Relaxed surfaces of TlIn2B3O9 (P-3c1)

Miller indices refer to the conventional cell with roughly a = 4.9 Å, c = 15.6 Å. A slab's termination, or an adsorbate's site, needn't be the most stable one. Unless it was free, the lattice is the bulk crystal's, which may come from another functional.

A (10-14) slab (24 B, 16 In, 72 O and 8 Tl atoms), relaxed in r2SCAN+rVV10:
120
Lattice="4.8793 0 0 0 23.0123 0 0 0 24.7203" pbc="T T F"
O 3.165 4.379 7.2
O 1.714 15.885 7.2
O 1.732 0.46 7.255
O 1.573 8.196 7.274
O 3.147 11.966 7.255
O 3.307 19.702 7.274
O 1.157 3.313 7.902
B 2.543 3.406 7.92
O 3.722 14.819 7.902
B 2.336 14.912 7.92
B 2.321 7.337 7.981
O 3.71 7.361 7.965
O 1.04 11.072 7.973
B 2.443 11.09 7.989
B 2.559 18.843 7.981
O 1.169 18.867 7.965
B 2.437 22.596 7.989
O 3.839 22.578 7.973
In 0.118 1.413 8.115
Tl 4.836 5.311 8.091
In 4.761 12.919 8.115
Tl 0.043 16.817 8.091
In 4.876 9.157 8.184
In 0.003 20.664 8.184
O 3.264 2.506 8.718
O 1.615 14.012 8.718
O 1.727 6.358 8.826
O 3.097 10.17 8.837
O 3.152 17.864 8.826
O 1.782 21.676 8.837
O 0.671 1.174 10.149
O 4.208 12.68 10.149
O 4.109 5.028 10.217
O 0.677 8.841 10.188
O 0.77 16.534 10.217
O 4.203 20.347 10.188
O 3.522 0.23 10.927
B 0.017 0.259 10.947
Tl 2.487 2.245 10.874
O 1.354 4.202 10.883
In 2.388 6.093 10.91
O 3.474 7.961 10.928
In 2.445 9.875 10.887
O 1.358 11.736 10.927
B 4.862 11.765 10.947
Tl 2.392 13.751 10.874
O 3.525 15.708 10.883
In 2.491 17.599 10.91
O 1.405 19.468 10.928
In 2.434 21.381 10.887
B 4.86 4.167 10.975
B 4.853 7.952 10.971
B 0.02 15.674 10.975
B 0.026 19.458 10.971
O 4.15 10.888 11.718
O 0.729 22.394 11.718
O 4.245 3.25 11.794
O 0.648 7.057 11.763
O 0.634 14.756 11.794
O 4.231 18.563 11.763
O 1.805 9.543 12.926
O 3.074 21.049 12.926
O 1.71 1.905 13.003
O 3.088 5.736 12.957
O 3.169 13.411 13.003
O 1.791 17.242 12.957
B 2.413 4.841 13.749
B 2.42 8.626 13.746
B 2.466 16.347 13.749
B 2.459 20.132 13.746
B 2.422 1.028 13.774
O 3.797 1.057 13.793
In 0.005 2.918 13.833
O 1.035 4.831 13.793
In 4.827 6.7 13.81
O 3.794 8.591 13.838
Tl 0.047 10.548 13.846
B 2.457 12.534 13.774
O 1.082 12.563 13.793
In 4.874 14.424 13.833
O 3.844 16.338 13.793
In 0.052 18.206 13.81
O 1.086 20.097 13.838
Tl 4.832 22.054 13.846
O 3.116 3.952 14.532
O 1.67 7.765 14.503
O 1.763 15.458 14.532
O 3.21 19.271 14.503
O 1.768 0.113 14.572
O 3.111 11.619 14.572
O 0.658 2.623 15.883
O 4.167 6.435 15.894
O 4.221 14.129 15.883
O 0.713 17.941 15.894
O 0.825 10.287 16.002
O 4.055 21.793 16.002
In 2.437 3.635 16.536
In 2.443 15.142 16.536
Tl 2.397 7.482 16.629
In 2.558 11.38 16.606
Tl 2.483 18.988 16.629
In 2.321 22.886 16.606
B 0.003 1.703 16.731
O 3.479 1.721 16.747
B 4.76 5.456 16.74
O 1.4 13.227 16.747
B 4.876 13.209 16.731
B 0.119 16.962 16.74
O 1.27 5.432 16.756
B 0.103 9.387 16.8
O 3.597 9.48 16.819
O 3.609 16.938 16.756
B 4.776 20.893 16.8
O 1.283 20.986 16.819
O 4.012 4.597 17.446
O 0.867 16.103 17.446
O 0.708 0.826 17.465
O 0.725 8.414 17.521
O 4.172 12.333 17.465
O 4.154 19.92 17.521

A (0001) slab (12 B, 8 In, 36 O and 4 Tl atoms), relaxed in r2SCAN+rVV10:
60
Lattice="4.8793 0 0 0 8.4511 0 0 0 30.0165" pbc="T T F"
Tl 4.819 8.335 7.997
O 1.139 6.665 8.175
O 2.816 0.24 8.376
O 1 1.681 8.388
O 3.774 6.068 8.434
B 2.39 1.577 8.488
B 0.176 5.624 8.459
O 3.168 2.614 8.645
O 0.737 4.467 8.727
In 4.832 2.951 9.826
In 2.49 6.879 9.838
O 1.423 8.443 10.978
B 0.045 0.005 11.079
O 4.237 1.191 11.071
O 4.243 7.256 11.058
O 1.702 3.044 11.175
B 2.397 4.223 11.169
O 3.769 4.254 11.177
O 1.726 5.433 11.187
In 2.46 1.401 12.317
In 4.854 5.639 12.414
O 0.757 1.654 13.64
O 3.093 8.255 13.606
O 3.516 2.733 13.663
B 0.011 2.81 13.664
O 0.622 4.04 13.714
O 3.155 5.885 13.696
O 1.056 7.02 13.652
B 2.429 7.051 13.657
Tl 4.864 0.035 15.001
Tl 2.455 4.191 15.016
O 1.818 0.185 16.303
O 4.164 6.792 16.32
B 2.429 1.416 16.352
O 3.803 1.492 16.353
O 1.682 2.571 16.376
O 4.226 4.422 16.411
B 0.011 5.625 16.359
O 1.384 5.656 16.365
In 2.465 7.037 17.602
In 4.859 2.824 17.7
B 0.043 0.002 18.848
O 0.738 1.182 18.842
O 0.714 7.244 18.829
O 3.55 8.422 18.839
O 3.082 3.035 18.946
B 2.395 4.22 18.937
O 1.016 4.234 19.039
O 3.076 5.421 18.958
In 2.487 1.275 20.191
In 4.829 5.798 20.179
O 1.703 8.209 21.289
O 4.151 1.611 21.371
B 0.05 2.649 21.528
O 1.439 2.544 21.629
O 4.503 3.985 21.64
O 3.545 6.608 21.582
B 2.264 7.053 21.557
O 1.301 6.012 21.842
Tl 2.5 4.342 22.02

A (10-14) slab (36 B, 24 In, 108 O and 12 Tl atoms), relaxed in r2SCAN+rVV10 with the first 60 atoms held:
180
Lattice="4.8793 0 0 0 23.0123 0 0 0 30.4554" pbc="T T F"
O 1.803 9.544 12.935
O 3.076 21.051 12.935
O 1.703 1.891 13.039
O 3.128 5.721 12.985
O 3.176 13.397 13.039
O 1.751 17.227 12.985
B 2.44 1.04 13.827
O 3.812 1.082 13.787
In 0 2.953 13.822
O 1.062 4.845 13.794
B 2.44 4.845 13.794
In 0 6.736 13.766
B 2.44 8.649 13.761
O 3.812 8.608 13.801
Tl 0 10.598 13.794
B 2.44 12.546 13.827
O 1.067 12.588 13.787
In 0 14.459 13.822
B 2.44 16.351 13.794
O 3.817 16.351 13.794
In 0 18.242 13.766
O 1.067 20.114 13.801
B 2.44 20.155 13.761
Tl 0 22.104 13.794
O 1.703 7.798 14.549
O 3.176 19.304 14.549
O 3.128 3.969 14.603
O 1.751 15.475 14.603
O 1.803 0.145 14.653
O 3.076 11.651 14.653
O 4.243 6.441 15.803
O 0.636 17.947 15.803
O 0.689 2.617 15.852
O 0.737 10.294 15.907
O 4.191 14.123 15.852
O 4.143 21.8 15.907
In 2.44 3.633 16.633
B 0 5.546 16.628
In 2.44 15.139 16.633
B 0 17.052 16.628
B 0 1.741 16.661
O 3.502 1.741 16.661
O 1.373 5.504 16.668
Tl 2.44 7.494 16.661
B 0 9.443 16.695
O 3.507 9.484 16.655
In 2.44 11.355 16.69
B 0 13.247 16.661
O 1.377 13.247 16.661
O 3.507 17.01 16.668
Tl 2.44 19 16.661
B 0 20.949 16.695
O 1.373 20.99 16.655
In 2.44 22.862 16.69
O 4.143 4.694 17.416
O 0.737 16.201 17.416
O 0.689 0.865 17.471
O 0.636 8.547 17.52
O 4.191 12.371 17.471
O 4.243 20.053 17.52
O 3.174 4.381 7.213
O 1.705 15.887 7.213
O 1.729 0.465 7.258
O 1.575 8.192 7.279
O 3.151 11.971 7.258
O 3.304 19.698 7.279
O 1.162 3.319 7.902
B 2.549 3.408 7.933
O 3.717 14.825 7.902
B 2.33 14.915 7.933
B 2.326 7.337 7.989
O 3.716 7.366 7.965
O 1.041 11.078 7.97
B 2.444 11.095 7.992
B 2.553 18.843 7.989
O 1.164 18.872 7.965
B 2.435 22.601 7.992
O 3.839 22.584 7.97
In 0.116 1.425 8.111
Tl 4.85 5.318 8.09
In 4.764 12.931 8.111
Tl 0.03 16.825 8.09
In 4.876 9.166 8.173
In 0.003 20.672 8.173
O 3.263 2.507 8.733
O 1.617 14.013 8.733
O 1.738 6.36 8.839
O 3.097 10.174 8.841
O 3.141 17.866 8.839
O 1.783 21.68 8.841
O 0.668 1.189 10.144
O 4.212 12.695 10.144
O 4.13 5.032 10.218
O 0.673 8.853 10.177
O 0.749 16.538 10.218
O 4.207 20.359 10.177
O 3.525 0.222 10.923
B 0.019 0.265 10.931
Tl 2.484 2.229 10.907
O 1.367 4.192 10.887
In 2.413 6.073 10.928
O 3.485 7.95 10.923
In 2.438 9.859 10.891
O 1.354 11.728 10.923
B 4.861 11.772 10.931
Tl 2.395 13.735 10.907
O 3.512 15.698 10.887
In 2.467 17.579 10.928
O 1.394 19.456 10.923
In 2.441 21.365 10.891
B 4.872 4.164 10.972
B 4.862 7.954 10.955
B 0.007 15.671 10.972
B 0.017 19.46 10.955
O 0.676 7.065 11.742
O 4.135 10.896 11.695
O 4.203 18.571 11.742
O 0.744 22.402 11.695
O 4.25 3.251 11.79
O 0.629 14.758 11.79
O 1.81 3.334 18.665
O 1.764 11.027 18.714
O 3.069 14.84 18.665
O 3.115 22.533 18.714
O 3.184 7.196 18.76
O 1.696 18.702 18.76
In 4.852 0.513 19.528
B 2.433 2.421 19.484
Tl 0.044 4.357 19.549
B 2.458 6.32 19.525
O 1.086 6.364 19.533
B 2.457 10.138 19.5
O 3.834 10.142 19.532
In 0.027 12.019 19.528
B 2.447 13.927 19.484
Tl 4.835 15.863 19.549
B 2.421 17.826 19.525
O 3.793 17.87 19.533
O 1.046 21.648 19.532
B 2.422 21.644 19.5
O 3.806 2.393 19.568
In 0.002 8.233 19.565
O 1.073 13.9 19.568
In 4.878 19.739 19.565
O 1.691 1.554 20.237
O 3.189 13.06 20.237
O 3.107 5.397 20.311
O 1.767 9.239 20.278
O 1.772 16.903 20.311
O 3.112 20.745 20.278
O 4.177 0.225 21.617
O 4.222 7.918 21.615
O 0.702 11.732 21.617
O 0.657 19.424 21.615
O 0.823 4.079 21.722
O 4.056 15.585 21.722
In 2.555 5.161 22.344
In 2.443 8.926 22.283
In 2.324 16.667 22.344
In 2.436 20.432 22.283
Tl 2.41 1.267 22.365
Tl 2.469 12.773 22.365
B 0.109 3.177 22.523
O 1.399 7.013 22.485
B 4.875 6.997 22.463
O 3.603 10.726 22.49
B 0.113 10.754 22.467
B 4.77 14.683 22.523
B 0.004 18.503 22.463
O 3.48 18.52 22.485
O 1.276 22.232 22.49
B 4.766 22.261 22.467
O 3.602 3.267 22.553
O 1.277 14.773 22.553
O 0.734 2.205 23.243
O 4.168 6.121 23.197
O 0.865 9.9 23.177
O 4.145 13.711 23.243
O 0.711 17.627 23.197
O 4.015 21.406 23.177
